Relaxed surfaces of Zr4PdCd (P4/mmm)

Miller indices refer to the conventional cell with roughly a = 3.3 Å, c = 11.7 Å. A slab's termination, or an adsorbate's site, needn't be the most stable one. Unless it was free, the lattice is the bulk crystal's, which may come from another functional.

A (001) slab with Cd beyond the crystal's formula (Cd2PdZr4), relaxed in r2SCAN:
7
Lattice="3.3171 0 0 0 3.3171 0 0 0 26.6056" pbc="T T F"
Cd 1.659 1.659 7.513
Zr 0 0 9.506
Zr 1.659 1.659 11.592
Pd 0 0 13.303
Zr 1.659 1.659 15.014
Zr 0 0 17.1
Cd 1.659 1.659 19.093

A (001) slab with Cd3Zr2 beyond the crystal's formula (Cd4PdZr6), relaxed in r2SCAN:
11
Lattice="3.3171 0 0 0 3.3171 0 0 0 34.7685" pbc="T T F"
Cd 1.659 1.659 7.64
Zr 0 0 9.591
Cd 1.659 1.659 11.56
Zr 0 0 13.601
Zr 1.659 1.659 15.667
Pd 0 0 17.384
Zr 1.659 1.659 19.101
Zr 0 0 21.167
Cd 1.659 1.659 23.209
Zr 0 0 25.178
Cd 1.659 1.659 27.129

A (001) slab with Cd2Pd beyond the crystal's formula (Cd3Pd2Zr4), relaxed in r2SCAN:
9
Lattice="3.3171 0 0 0 3.3171 0 0 0 30.0484" pbc="T T F"
Cd 1.659 1.659 7.735
Pd 0 0 9.359
Zr 1.659 1.659 10.926
Zr 0 0 12.991
Cd 1.659 1.659 15.024
Zr 0 0 17.057
Zr 1.659 1.659 19.122
Pd 0 0 20.69
Cd 1.659 1.659 22.314

A (001) slab with Cd3 beyond the crystal's formula (Cd4PdZr4), relaxed in r2SCAN:
9
Lattice="3.3171 0 0 0 3.3171 0 0 0 30.6368" pbc="T T F"
Cd 0 0 7.614
Cd 1.659 1.659 9.422
Zr 0 0 11.535
Zr 1.659 1.659 13.612
Pd 0 0 15.318
Zr 1.659 1.659 17.025
Zr 0 0 19.102
Cd 1.659 1.659 21.215
Cd 0 0 23.023

A (001) slab with Cd2PdZr2 beyond the crystal's formula (Cd3Pd2Zr6), relaxed in r2SCAN:
11
Lattice="3.3171 0 0 0 3.3171 0 0 0 34.1802" pbc="T T F"
Cd 0 0 7.646
Zr 1.659 1.659 9.583
Pd 0 0 11.373
Zr 1.659 1.659 13.007
Zr 0 0 15.062
Cd 1.659 1.659 17.09
Zr 0 0 19.118
Zr 1.659 1.659 21.173
Pd 0 0 22.807
Zr 1.659 1.659 24.597
Cd 0 0 26.534
